Relaxed surfaces of MgBa3Ru2O9 (P63/mmc)

Miller indices refer to the conventional cell with roughly a = 5.8 Å, c = 14.1 Å. A slab's termination, or an adsorbate's site, needn't be the most stable one. Unless it was free, the lattice is the bulk crystal's, which may come from another functional.

A (10-10) slab (18 Ba, 6 Mg, 54 O and 12 Ru atoms), relaxed in r2SCAN:
90
Lattice="5.7735 0 0 0 14.1664 0 0 0 30.8" pbc="T T F"
O 2.887 10.655 8.037
Ba 0 10.898 8.077
Mg 0 7.227 8.345
O 1.521 8.233 8.547
O 4.252 8.233 8.547
O 1.501 12.974 8.869
O 4.272 12.974 8.869
Ru 2.887 9.249 9.425
Ru 2.887 11.974 9.547
O 0 5.827 9.551
Ba 2.887 1.108 9.655
O 0 1.191 9.709
Ba 2.887 5.777 9.753
O 1.558 10.503 10.253
O 4.215 10.503 10.253
O 1.351 3.54 10.513
O 4.423 3.54 10.513
O 2.887 8.17 11.035
Ru 0 2.201 11.213
Ru 0 4.838 11.228
O 2.887 12.924 11.244
Ba 0 12.973 11.231
Ba 0 8.419 11.321
O 1.397 5.913 11.989
O 4.376 5.913 11.989
O 1.409 1.193 12.055
O 4.365 1.193 12.055
O 0 3.611 12.781
Ba 2.887 3.514 12.916
Mg 2.887 7.09 12.878
Ba 2.887 10.649 12.865
Mg 2.887 14.163 12.917
O 0 10.652 13.057
O 1.402 8.282 13.718
O 4.372 8.282 13.718
O 1.4 13.006 13.796
O 4.374 13.006 13.796
Ba 0 5.802 14.544
O 2.887 1.177 14.648
Ba 0 1.296 14.569
O 2.887 5.897 14.589
Ru 0 9.274 14.554
Ru 0 12.004 14.579
O 1.301 10.622 15.307
O 4.473 10.622 15.307
O 1.586 3.538 15.493
O 4.188 3.538 15.493
Ru 2.887 2.191 16.246
Ru 2.887 4.921 16.221
O 0 8.26 16.152
Ba 2.887 8.38 16.231
O 0 12.98 16.211
Ba 2.887 12.885 16.256
O 1.487 5.923 17.005
O 4.287 5.923 17.005
O 1.485 1.198 17.082
O 4.289 1.198 17.082
O 2.887 3.569 17.743
Mg 0 0.006 17.922
Ba 0 3.566 17.935
Mg 0 7.08 17.883
Ba 0 10.598 17.884
O 2.887 10.694 18.019
O 1.478 8.276 18.745
O 4.296 8.276 18.745
O 1.49 12.996 18.811
O 4.284 12.996 18.811
Ba 2.887 1.336 19.479
O 0 5.841 19.556
Ba 2.887 5.889 19.569
Ru 2.887 9.285 19.587
Ru 2.887 11.921 19.572
O 0 1.087 19.766
O 1.536 10.624 20.288
O 4.238 10.624 20.288
O 1.328 3.42 20.547
O 4.445 3.42 20.547
Ba 0 12.86 21.047
Ba 0 8.191 21.145
O 2.887 8.274 21.091
O 2.887 12.911 21.249
Ru 0 4.89 21.253
Ru 0 2.166 21.375
O 1.386 5.89 21.931
O 4.388 5.89 21.931
O 1.365 1.15 22.253
O 4.408 1.15 22.253
Mg 2.887 0.144 22.455
Ba 2.887 3.814 22.723
O 0 3.571 22.763

A (10-10) slab (18 Ba, 6 Mg, 54 O and 12 Ru atoms), relaxed in r2SCAN:
90
Lattice="5.7735 0 0 0 14.1664 0 0 0 32.4667" pbc="T T F"
O 0 1.197 7.983
O 0 5.886 7.982
Ba 2.887 1.495 8.144
Ba 2.887 5.588 8.144
O 1.355 3.541 8.818
O 4.418 3.541 8.818
Ru 0 2.156 9.546
Ru 0 4.928 9.545
O 1.485 1.209 10.342
O 4.289 1.209 10.342
O 1.485 5.875 10.341
O 4.289 5.875 10.341
O 0 3.542 11.093
Ba 2.887 3.542 11.333
Mg 2.887 0.118 11.39
Mg 2.887 6.967 11.39
O 0 10.625 11.356
Ba 2.887 10.625 11.408
O 1.465 8.271 12.047
O 4.309 8.271 12.047
O 1.465 12.98 12.047
O 4.309 12.98 12.047
Ru 0 9.233 12.781
Ru 0 12.018 12.781
Ba 0 1.284 12.87
Ba 0 5.8 12.87
O 2.887 1.206 13.02
O 2.887 5.878 13.019
O 1.3 10.625 13.556
O 4.473 10.625 13.556
O 1.58 3.542 13.886
O 4.194 3.542 13.886
O 0 8.246 14.435
O 0 13.005 14.435
Ba 2.887 8.35 14.548
Ba 2.887 12.901 14.548
Ru 2.887 2.193 14.64
Ru 2.887 4.892 14.64
O 1.484 1.189 15.42
O 4.29 1.189 15.42
O 1.484 5.895 15.42
O 4.29 5.895 15.42
O 2.887 3.543 16.15
Ba 0 10.625 16.138
Mg 0 0.001 16.233
Mg 0 7.084 16.233
Ba 0 3.542 16.329
O 2.887 10.626 16.317
O 1.484 8.273 17.046
O 4.29 8.273 17.046
O 1.484 12.979 17.047
O 4.29 12.979 17.047
Ru 2.887 9.276 17.826
Ru 2.887 11.975 17.827
Ba 2.887 1.267 17.919
Ba 2.887 5.817 17.918
O 0 1.163 18.032
O 0 5.922 18.031
O 1.58 10.626 18.58
O 4.194 10.626 18.58
O 1.3 3.542 18.911
O 4.473 3.542 18.911
O 2.887 8.289 19.447
O 2.887 12.962 19.448
Ba 0 8.367 19.597
Ba 0 12.884 19.597
Ru 0 2.15 19.686
Ru 0 4.935 19.686
O 1.465 1.188 20.42
O 4.309 1.188 20.42
O 1.465 5.896 20.419
O 4.309 5.896 20.419
O 0 3.542 21.111
Ba 2.887 3.542 21.059
Mg 2.887 7.201 21.077
Ba 2.887 10.625 21.134
Mg 2.887 14.05 21.077
O 0 10.625 21.374
O 1.485 8.292 22.125
O 4.289 8.292 22.125
O 1.485 12.958 22.126
O 4.289 12.958 22.126
Ru 0 9.239 22.921
Ru 0 12.011 22.921
O 1.355 10.625 23.648
O 4.418 10.625 23.648
Ba 2.887 8.578 24.322
Ba 2.887 12.672 24.323
O 0 8.28 24.484
O 0 12.969 24.485

A (10-11) slab (18 Ba, 6 Mg, 54 O and 12 Ru atoms, net moment 0.2 μB), relaxed in r2SCAN with the first 30 atoms held:
90
Lattice="5.7735 0 0 2.8868 15.0229 0 0 0 29.159" pbc="T T F"
Ba 5.774 3.252 12.615
Ba 2.887 8.355 12.649
O 1.586 0.816 12.727
O 4.187 0.816 12.727
O 2.887 3.332 12.696
O 1.4 5.842 12.672
O 4.374 5.842 12.672
O 5.774 8.3 12.804
Ru 5.774 14.301 12.98
O 4.374 13.093 13.41
O 7.173 13.093 13.41
Ru 5.774 6.512 13.766
Mg 2.887 11.695 13.827
Ru 2.887 1.854 13.889
O 4.374 10.297 14.244
O 7.173 10.297 14.244
Ru 5.774 9.088 14.675
O 2.887 0.066 14.85
O 4.473 7.55 14.928
O 7.074 7.55 14.928
Ba 5.774 0.011 15.006
O 1.487 2.525 14.983
O 4.287 2.525 14.983
O 5.774 5.035 14.958
Ba 2.887 5.115 15.04
O 2.887 12.235 15.839
Ba 5.774 12.349 15.826
Mg 5.774 3.351 16.185
Ba 2.887 9.376 16.544
O 5.774 9.49 16.531
Ba 2.887 4.911 7.987
O 5.774 4.938 8.046
O 1.292 2.413 8.102
O 4.482 2.413 8.102
O 1.484 7.509 8.052
O 4.289 7.509 8.052
Ba 5.774 9.85 8.066
O 2.887 9.941 8.092
Ru 5.774 0.913 8.481
O 4.278 14.722 8.716
O 7.269 14.722 8.716
Ru 2.887 8.15 8.993
Ru 5.774 3.489 9.125
Mg 5.774 13.403 9.206
O 4.353 11.936 9.499
O 7.194 11.936 9.499
Ru 2.887 10.784 9.882
O 5.774 1.596 10.226
Ba 2.887 1.669 10.206
O 2.887 6.674 10.243
O 4.188 9.239 10.194
O 7.359 9.239 10.194
O 1.411 4.159 10.279
O 4.363 4.159 10.279
Ba 5.774 6.696 10.27
Ba 2.887 13.885 11.073
O 5.774 13.898 11.146
Mg 2.887 5.005 11.435
Ba 5.774 11.001 11.78
O 2.887 11.175 11.785
Ba 2.887 1.543 17.205
Ba 5.774 6.72 17.3
O 1.49 4.138 17.468
O 4.284 4.138 17.468
O 2.887 6.583 17.509
O 4.207 14.179 17.523
O 7.34 14.179 17.523
O 5.774 1.646 17.578
Ru 2.887 12.655 17.688
O 4.283 11.428 18.095
O 7.264 11.428 18.095
Ru 2.887 4.901 18.542
Mg 5.774 10.053 18.539
Ru 5.774 0.123 18.747
O 4.28 8.62 18.908
O 7.267 8.62 18.908
Ru 2.887 7.394 19.418
Ba 5.774 3.511 19.602
Ba 5.774 13.224 19.636
O 2.887 13.32 19.622
O 1.541 5.925 19.666
O 4.232 5.925 19.666
O 2.887 3.43 19.807
O 1.37 0.799 19.92
O 4.403 0.799 19.92
Ba 2.887 10.601 20.341
Mg 2.887 1.692 20.436
O 5.774 10.559 20.545
Ba 5.774 7.999 21.033
O 2.887 8.032 21.183

A (10-12) slab (18 Ba, 6 Mg, 54 O and 12 Ru atoms), relaxed in r2SCAN:
90
Lattice="5.7735 0 0 0 17.3404 0 0 0 29.3762" pbc="T T F"
O 1.435 6.163 8.085
O 4.338 6.163 8.085
Ba 0 8.416 8.635
O 2.887 14.399 8.578
O 2.887 8.463 8.718
Ba 0 14.614 8.877
Ru 2.887 6.484 9.101
O 2.887 4.699 9.989
Ba 0 5.057 10.078
Ru 2.887 14.288 10.396
O 1.402 13.068 10.527
O 4.371 13.068 10.527
O 1.568 7.28 10.59
O 4.206 7.28 10.59
Ru 2.887 8.845 10.649
O 1.433 10.085 10.576
O 4.341 10.085 10.576
O 1.544 15.858 10.611
O 4.229 15.858 10.611
Mg 0 11.527 10.742
Mg 2.887 2.981 10.918
O 2.887 0.995 11.167
Ba 0 0.836 11.393
Ru 2.887 16.564 11.94
O 1.333 3.255 11.985
O 4.441 3.255 11.985
O 2.887 14.623 12.47
Ba 0 8.61 12.558
O 2.887 8.779 12.595
Ba 2.887 11.616 12.595
Ba 0 14.455 12.645
Ba 2.887 5.883 12.652
O 0 11.54 12.713
O 0 5.65 12.768
O 1.497 16.956 13.228
O 4.277 16.956 13.228
Ru 0 3.696 13.284
O 0 1.953 14.053
Ba 2.887 2.008 14.189
O 1.311 4.389 14.634
O 4.463 4.389 14.634
Ru 0 11.434 14.606
Mg 0 0.02 14.688
O 1.398 7.216 14.68
O 4.376 7.216 14.68
Mg 2.887 8.691 14.688
O 1.398 10.165 14.696
O 4.376 10.165 14.696
O 1.311 12.993 14.743
O 4.463 12.993 14.743
Ru 0 5.947 14.771
Ba 2.887 15.373 15.187
O 0 15.429 15.324
O 1.497 0.425 16.149
O 4.277 0.425 16.149
Ru 0 13.686 16.092
O 0 11.731 16.609
Ba 0 2.926 16.731
O 0 5.841 16.664
Ba 2.887 11.498 16.724
Ba 2.887 5.765 16.781
O 2.887 8.602 16.781
Ba 0 8.771 16.818
O 2.887 2.758 16.907
Ru 2.887 0.817 17.437
O 1.333 14.126 17.392
O 4.441 14.126 17.392
Ba 0 16.545 17.983
O 2.887 16.386 18.21
Mg 2.887 14.4 18.458
Mg 0 5.855 18.634
Ru 2.887 8.536 18.727
O 1.544 1.524 18.765
O 4.229 1.524 18.765
O 1.402 4.314 18.849
O 4.371 4.314 18.849
O 1.433 7.296 18.8
O 4.341 7.296 18.8
O 1.568 10.101 18.787
O 4.206 10.101 18.787
Ru 2.887 3.093 18.98
Ba 0 12.324 19.299
O 2.887 12.682 19.387
Ru 2.887 10.898 20.275
Ba 0 2.767 20.499
O 2.887 8.918 20.658
Ba 0 8.965 20.742
O 2.887 2.982 20.799
O 1.435 11.218 21.291
O 4.338 11.218 21.291

A (11-20) slab (24 Ba, 8 Mg, 72 O and 16 Ru atoms), relaxed in r2SCAN:
120
Lattice="10 0 0 0 14.1664 0 0 0 27.2599" pbc="T T F"
O 5.941 1.097 8.064
O 7.547 3.542 8.078
O 5.941 5.985 8.063
O 4.059 8.181 8.064
O 2.453 10.625 8.078
O 4.059 13.069 8.063
Ru 6.787 4.91 9.25
Ru 3.213 11.994 9.25
O 8.45 1.137 9.274
Ba 3.568 1.182 9.321
Ru 6.787 2.173 9.25
O 5.292 3.542 9.34
Ba 3.568 5.901 9.321
O 8.449 5.947 9.274
O 1.55 8.22 9.274
Ba 6.432 8.265 9.321
Ru 3.213 9.256 9.25
O 4.708 10.625 9.34
O 1.551 13.03 9.274
Ba 6.432 12.984 9.321
Ba 9.84 3.542 9.43
Ba 0.16 10.625 9.43
Mg 0 0 9.611
Mg 0 7.083 9.611
O 5.936 1.16 10.74
O 0.954 1.25 10.705
O 7.587 3.542 10.661
O 0.954 5.834 10.705
O 5.936 5.924 10.74
O 4.064 8.243 10.74
O 9.046 8.333 10.705
O 2.413 10.625 10.661
O 9.046 12.917 10.705
O 4.064 13.007 10.74
O 2.481 3.542 10.825
O 7.519 10.625 10.825
Ba 5.098 3.542 12.124
Ba 4.902 10.625 12.124
Mg 5 0 12.206
O 3.341 1.209 12.177
Ba 8.302 1.315 12.209
Ru 1.729 2.197 12.157
O 0.214 3.542 12.161
Ru 1.729 4.886 12.157
Ba 8.301 5.768 12.209
O 3.34 5.875 12.178
Mg 5 7.083 12.206
O 6.659 8.292 12.177
Ba 1.698 8.398 12.209
Ru 8.271 9.281 12.157
O 9.786 10.625 12.161
Ru 8.271 11.969 12.157
Ba 1.699 12.851 12.209
O 6.66 12.958 12.178
O 0.898 1.167 13.516
O 2.468 3.542 13.469
O 0.898 5.917 13.516
O 9.102 8.25 13.516
O 7.532 10.625 13.469
O 9.102 13 13.516
O 5.898 1.167 13.744
O 5.898 5.917 13.744
O 4.102 8.25 13.744
O 4.102 13 13.744
O 7.468 3.542 13.791
O 2.532 10.625 13.791
Mg 0 0 15.054
O 8.341 1.209 15.083
Ba 3.302 1.315 15.051
Ru 6.729 2.197 15.103
Ba 0.098 3.542 15.136
O 5.214 3.542 15.099
Ru 6.729 4.886 15.103
Ba 3.301 5.768 15.051
O 8.34 5.875 15.082
Mg 0 7.083 15.054
O 1.659 8.292 15.083
Ba 6.699 8.398 15.051
Ru 3.271 9.281 15.103
O 4.786 10.625 15.099
Ba 9.902 10.625 15.136
Ru 3.271 11.969 15.103
Ba 6.699 12.851 15.051
O 1.66 12.958 15.082
O 7.481 3.542 16.435
O 2.519 10.625 16.435
O 0.936 1.16 16.52
O 0.936 5.924 16.52
O 9.064 8.243 16.52
O 9.064 13.007 16.52
O 5.954 1.25 16.555
O 2.587 3.542 16.599
O 5.954 5.834 16.555
O 4.046 8.333 16.555
O 7.413 10.625 16.599
O 4.046 12.917 16.555
Mg 5 0 17.649
Mg 5 7.083 17.649
Ba 4.84 3.542 17.83
Ba 5.16 10.625 17.83
Ba 8.568 1.182 17.939
O 0.292 3.542 17.92
Ba 8.568 5.901 17.939
Ba 1.432 8.265 17.939
O 9.708 10.625 17.92
Ba 1.432 12.984 17.939
O 3.45 1.137 17.986
Ru 1.787 2.173 18.01
Ru 1.787 4.91 18.01
O 3.449 5.947 17.986
O 6.55 8.22 17.986
Ru 8.213 9.256 18.01
Ru 8.213 11.994 18.01
O 6.551 13.03 17.986
O 0.941 1.097 19.196
O 2.547 3.542 19.182
O 0.941 5.985 19.197
O 9.059 8.181 19.196
O 7.453 10.625 19.182
O 9.059 13.069 19.197

A (10-14) slab (24 Ba, 8 Mg, 72 O and 16 Ru atoms), relaxed in r2SCAN:
120
Lattice="5.7735 0 0 0 24.509 0 0 0 27.3328" pbc="T T F"
O 1.445 3.926 8.026
O 4.329 3.926 8.026
O 1.478 20.539 8.152
O 4.295 20.539 8.152
O 0 15.879 8.395
O 1.563 10.973 8.542
O 4.21 10.973 8.542
Ru 0 10.176 8.686
Ba 2.887 16.03 8.659
Ru 2.887 3.887 9.106
Ba 0 5.866 9.197
Ru 2.887 20.518 9.231
O 2.887 18.565 9.29
O 2.887 1.937 9.368
O 2.887 5.956 9.411
Mg 2.887 12.364 9.359
Ba 0 18.567 9.376
Ba 0 22.323 9.431
O 2.887 22.58 9.362
Ba 0 2.239 9.544
O 0 8.614 9.576
O 1.46 13.765 9.678
O 4.313 13.765 9.678
Mg 2.887 24.495 9.687
Ru 0 14.958 10.003
Ba 2.887 8.723 10.254
O 1.561 4.143 10.792
O 4.213 4.143 10.792
O 1.308 16.327 10.786
O 4.465 16.327 10.786
O 1.516 20.512 10.791
O 4.258 20.512 10.791
O 1.345 0.05 10.862
O 4.428 0.05 10.862
O 2.887 11.533 11.173
Ru 2.887 5.534 11.348
Ba 0 11.912 11.464
O 1.482 6.822 11.672
O 4.292 6.822 11.672
O 0 14.469 12.049
Ba 2.887 18.45 12.07
Ba 2.887 14.427 12.197
O 0 18.365 12.234
Mg 0 20.42 12.227
Ba 2.887 22.369 12.227
Ru 0 24.452 12.191
Ba 2.887 2.132 12.277
Mg 0 8.094 12.26
Ru 0 16.477 12.336
O 0 22.57 12.282
O 0 1.987 12.464
O 1.468 9.556 12.491
O 4.306 9.556 12.491
Ru 2.887 10.769 12.92
Ba 0 4.785 13.097
O 2.887 4.857 13.167
O 1.596 12.168 13.62
O 4.178 12.168 13.62
O 1.405 16.37 13.609
O 4.369 16.37 13.609
O 1.291 0.135 13.715
O 4.482 0.135 13.715
O 1.482 20.441 13.726
O 4.291 20.441 13.726
O 0 7.446 14.169
Ba 2.887 7.518 14.239
Ru 0 1.534 14.415
O 1.419 2.747 14.845
O 4.354 2.747 14.845
O 2.887 10.316 14.872
Ru 2.887 20.335 15
Mg 2.887 4.209 15.075
Ba 0 10.171 15.058
Ru 2.887 12.36 15.144
O 2.887 14.242 15.054
Ba 0 14.443 15.109
Mg 2.887 16.392 15.108
O 2.887 18.446 15.102
Ba 0 22.385 15.139
Ba 0 18.361 15.266
O 2.887 22.343 15.286
O 1.405 5.481 15.663
O 4.368 5.481 15.663
Ba 2.887 0.391 15.871
Ru 0 6.769 15.988
O 0 0.769 16.162
O 1.326 8.16 16.544
O 4.448 8.16 16.544
O 1.541 12.253 16.474
O 4.232 12.253 16.474
O 1.371 16.299 16.544
O 4.403 16.299 16.544
O 1.578 20.485 16.549
O 4.195 20.485 16.549
Ba 0 3.58 17.082
Ru 2.887 21.853 17.332
Mg 0 12.317 17.649
O 1.427 23.047 17.658
O 4.347 23.047 17.658
O 2.887 3.689 17.761
Ba 2.887 10.064 17.791
O 0 6.347 17.924
Ba 2.887 14.488 17.905
O 0 10.365 17.968
O 0 14.232 17.974
O 0 18.246 18.045
Ba 2.887 18.244 17.959
Mg 0 24.447 17.976
Ba 2.887 6.437 18.139
Ru 0 16.294 18.105
Ru 0 8.416 18.229
Ru 2.887 2.126 18.65
Ba 0 20.781 18.676
O 1.323 1.329 18.793
O 4.45 1.329 18.793
O 2.887 20.932 18.94
O 1.408 16.272 19.183
O 4.365 16.272 19.183
O 1.442 8.377 19.309
O 4.331 8.377 19.309

A (20-21) slab (30 Ba, 10 Mg, 90 O and 20 Ru atoms), relaxed in r2SCAN with the first 71 atoms held:
150
Lattice="5.7735 0 0 2.8868 28.7707 0 0 0 29.9563" pbc="T T F"
Mg 2.887 6.106 12.208
Ru 5.774 15.514 12.176
Ru 2.887 25.47 12.241
Ru 5.774 18.205 12.651
O 4.187 23.994 12.743
O 7.36 23.994 12.743
Ba 5.774 0.104 12.842
Ba 2.887 9.594 12.824
O 4.374 14.393 12.799
O 7.173 14.393 12.799
O 5.774 28.765 12.873
O 5.774 9.566 12.987
O 2.887 21.517 13.185
O 1.4 7.119 13.259
O 4.374 7.119 13.259
Ba 5.774 21.609 13.252
Mg 2.887 13.082 13.439
Ba 5.774 4.555 13.627
O 4.374 19.045 13.62
O 7.173 19.045 13.62
O 2.887 4.647 13.694
O 5.774 16.598 13.892
Ba 5.774 26.06 14.037
O 2.887 26.17 14.006
O 1.586 2.17 14.136
O 4.187 2.17 14.136
O 1.4 11.771 14.08
O 4.374 11.771 14.08
Ba 2.887 16.57 14.055
Ru 5.774 7.959 14.228
Ru 2.887 0.694 14.638
Ru 5.774 10.65 14.703
Mg 2.887 20.057 14.67
Ru 2.887 3.385 15.113
O 1.3 9.174 15.205
O 4.473 9.174 15.205
O 2.887 13.945 15.335
Ba 5.774 14.055 15.303
Ba 2.887 23.545 15.286
O 4.374 28.344 15.261
O 7.173 28.344 15.261
O 5.774 23.516 15.448
O 5.774 6.698 15.647
Ba 2.887 6.79 15.714
O 4.374 21.07 15.721
O 7.173 21.07 15.721
Mg 2.887 27.033 15.901
O 1.487 4.225 16.082
O 4.287 4.225 16.082
Ba 5.774 18.505 16.089
O 2.887 18.597 16.156
O 2.887 1.779 16.354
Ba 5.774 1.75 16.517
Ba 2.887 11.24 16.499
O 5.774 11.35 16.468
O 4.374 25.722 16.542
O 7.173 25.722 16.542
O 4.187 16.121 16.598
O 7.36 16.121 16.598
Ru 5.774 21.91 16.69
Mg 5.774 5.238 17.132
Ru 2.887 14.645 17.1
Ru 5.774 24.601 17.165
Ru 2.887 17.336 17.575
Ba 5.774 8.725 17.748
O 1.487 13.524 17.723
O 4.287 13.524 17.723
O 4.473 23.125 17.667
O 7.074 23.125 17.667
O 2.887 27.896 17.797
Ba 5.774 28.005 17.765
Ba 5.774 10.121 8.025
O 2.887 10.405 8.044
O 5.774 0.654 8.059
Ba 2.887 0.729 8.175
O 1.503 7.971 8.451
O 4.27 7.971 8.451
O 5.774 5.441 8.83
Ba 2.887 5.489 8.797
Mg 5.774 13.702 8.905
O 1.529 12.7 8.969
O 4.245 12.7 8.969
O 5.774 27.005 9.068
O 1.343 2.977 9.216
O 4.43 2.977 9.216
Ru 2.887 8.827 9.3
Ba 2.887 27.029 9.261
Ru 5.774 1.569 9.709
Ru 2.887 11.533 9.651
Ru 5.774 4.182 10.151
O 1.557 10.168 10.251
O 4.216 10.168 10.251
O 1.401 0.427 10.383
O 4.373 0.427 10.383
O 5.774 14.815 10.384
Ba 5.774 24.458 10.438
O 2.887 24.441 10.494
Ba 2.887 14.882 10.571
Ba 5.774 7.493 10.735
O 2.887 7.629 10.807
O 4.278 21.99 10.867
O 7.269 21.99 10.867
Mg 5.774 27.846 10.938
O 1.412 5.076 11.141
O 4.362 5.076 11.141
O 5.774 19.444 11.315
Ba 2.887 19.504 11.284
O 2.887 12.327 11.444
O 5.774 2.608 11.474
Ba 2.887 2.608 11.583
Ba 5.774 12.005 11.627
O 4.29 26.589 11.64
O 7.257 26.589 11.64
O 4.443 16.948 11.712
O 7.104 16.948 11.712
Ru 2.887 22.778 11.697
O 2.887 8.735 17.858
Ba 2.887 20.875 17.97
O 1.491 6.256 18.222
O 4.283 6.256 18.222
Mg 5.774 12.129 18.25
O 5.774 20.658 18.156
Ba 2.887 3.642 18.427
O 4.282 18.174 18.621
O 7.265 18.174 18.621
O 5.774 3.866 18.744
Ba 5.774 15.649 18.743
O 2.887 15.752 18.768
O 5.774 25.331 18.836
Ba 2.887 25.389 18.907
O 1.487 10.936 18.991
O 4.286 10.936 18.991
O 1.327 1.424 19.135
O 4.447 1.424 19.135
Mg 5.774 19.117 19.15
Ru 2.887 7.154 19.21
Ru 2.887 9.803 19.432
Ru 2.887 28.615 19.603
O 1.584 8.355 20.028
O 4.19 8.355 20.028
O 4.275 27.541 20.133
O 7.272 27.541 20.133
Ru 5.774 2.527 20.15
Ba 5.774 6.005 20.46
O 2.887 5.946 20.681
Ba 2.887 0.665 21.23
O 1.359 3.41 21.179
O 4.415 3.41 21.179
O 5.774 0.933 21.3
Mg 2.887 4.326 21.586

A (20-23) slab (30 Ba, 10 Mg, 90 O and 20 Ru atoms, net moment 0.6 μB), relaxed in r2SCAN with the first 69 atoms held:
150
Lattice="5.7735 0 0 2.8868 32.0586 0 0 0 28.9911" pbc="T T F"
Ba 5.774 19.207 12.228
O 1.4 3.28 12.253
O 4.374 3.28 12.253
O 1.487 13.964 12.252
O 4.287 13.964 12.252
O 2.887 19.274 12.32
O 5.774 29.958 12.319
Ba 2.887 30.072 12.322
Mg 5.774 12.52 12.459
O 2.887 5.766 12.598
Ba 5.774 27.027 12.596
O 2.887 27.141 12.599
Ba 5.774 5.833 12.691
O 1.487 11.076 12.666
O 4.287 11.076 12.666
O 4.374 21.76 12.665
O 7.173 21.76 12.665
O 1.586 8.259 12.939
O 4.187 8.259 12.939
Ru 2.887 9.818 12.914
Ba 2.887 24.25 13.011
O 5.774 24.172 13.157
Ru 2.887 17.637 13.282
Mg 2.887 3.921 13.564
Ru 5.774 22.262 13.845
O 2.887 15.727 13.97
Ba 5.774 15.65 14.116
Ru 5.774 30.082 14.214
O 4.473 31.641 14.189
O 7.074 31.641 14.189
Ba 5.774 2.008 14.437
O 2.887 2.075 14.529
O 5.774 12.759 14.528
Ba 2.887 12.873 14.532
O 4.287 18.139 14.463
O 7.26 18.139 14.463
O 4.374 28.824 14.462
O 7.173 28.824 14.462
Mg 2.887 27.38 14.669
Ba 5.774 9.828 14.805
O 2.887 9.941 14.809
O 5.774 20.626 14.808
O 1.4 4.561 14.874
O 4.374 4.561 14.874
Ba 2.887 20.693 14.9
O 4.374 25.936 14.875
O 7.173 25.936 14.875
O 4.473 23.118 15.148
O 7.074 23.118 15.148
Ru 5.774 24.677 15.124
Ba 2.887 7.051 15.221
O 5.774 6.973 15.367
Ru 2.887 0.438 15.492
Mg 5.774 18.78 15.773
Ru 5.774 5.063 16.055
O 5.774 30.587 16.18
Ba 2.887 30.51 16.326
Ru 5.774 12.883 16.423
O 1.3 14.442 16.399
O 4.473 14.442 16.399
Ba 2.887 16.867 16.647
O 1.487 0.94 16.672
O 4.287 0.94 16.672
O 1.4 11.625 16.671
O 4.374 11.625 16.671
O 5.774 16.934 16.739
O 2.887 27.619 16.738
Ba 5.774 27.733 16.741
Mg 2.887 10.181 16.878
O 0 0.001 7.958
Ba 2.887 0.055 8.097
O 5.774 29.41 8.175
O 4.328 24.117 8.359
O 7.219 24.117 8.359
Ba 2.887 29.423 8.374
Ba 5.774 26.664 8.634
O 2.887 26.483 8.749
Ru 2.887 24.518 9.318
Ru 5.774 0.379 9.81
O 1.341 1.863 9.771
O 4.433 1.863 9.771
Ba 2.887 4.405 10.148
O 2.887 14.923 10.121
O 4.288 31.125 10.096
O 7.259 31.125 10.096
O 5.774 4.35 10.177
Ba 5.774 14.821 10.196
Mg 5.774 29.666 10.206
O 5.774 12.342 10.367
O 2.887 22.8 10.379
O 1.492 6.919 10.52
O 4.281 6.919 10.52
Ba 5.774 23.301 10.489
O 4.288 28.217 10.472
O 7.259 28.217 10.472
Ba 2.887 12.175 10.563
Ru 2.887 26.955 10.713
O 4.19 25.415 10.754
O 7.357 25.415 10.754
Ba 5.774 9.301 10.886
O 2.887 9.388 10.944
Ru 5.774 2.749 11.041
Ru 2.887 7.407 11.569
Mg 2.887 21.253 11.594
O 5.774 0.82 11.804
Ba 2.887 0.793 11.887
Ru 2.887 15.255 11.96
O 1.564 16.793 11.996
O 4.21 16.793 11.996
O 5.774 3.387 17.044
Ba 2.887 3.706 16.975
O 5.774 24.82 17.005
O 1.395 8.747 17.131
O 4.378 8.747 17.131
O 4.282 19.39 17.115
O 7.265 19.39 17.115
Ba 2.887 24.855 17.067
Ru 5.774 7.52 17.183
O 1.293 5.946 17.257
O 4.48 5.946 17.257
O 2.887 21.881 17.517
Ba 5.774 21.983 17.489
Mg 5.774 1.494 17.728
Ru 5.774 15.281 17.735
Ba 2.887 13.383 18.312
Ru 2.887 19.999 18.333
O 5.774 13.425 18.368
O 4.19 29.363 18.583
O 7.357 29.363 18.583
Ru 2.887 27.789 18.683
Ba 5.774 31.567 18.791
O 4.348 26.579 18.916
O 7.199 26.579 18.916
O 2.887 32 18.921
O 4.366 15.801 18.967
O 7.181 15.801 18.967
Mg 5.774 25.077 18.977
Ba 5.774 18.59 19.181
Ru 2.887 22.473 19.335
O 4.295 23.675 19.262
O 7.252 23.675 19.262
O 2.887 18.383 19.375
O 4.201 20.876 19.458
O 7.346 20.876 19.458
Mg 2.887 16.577 19.757
Ru 2.887 30.313 19.978
O 2.887 28.391 20.565
Ba 5.774 28.386 20.633
O 4.341 30.725 20.931
O 7.206 30.725 20.931
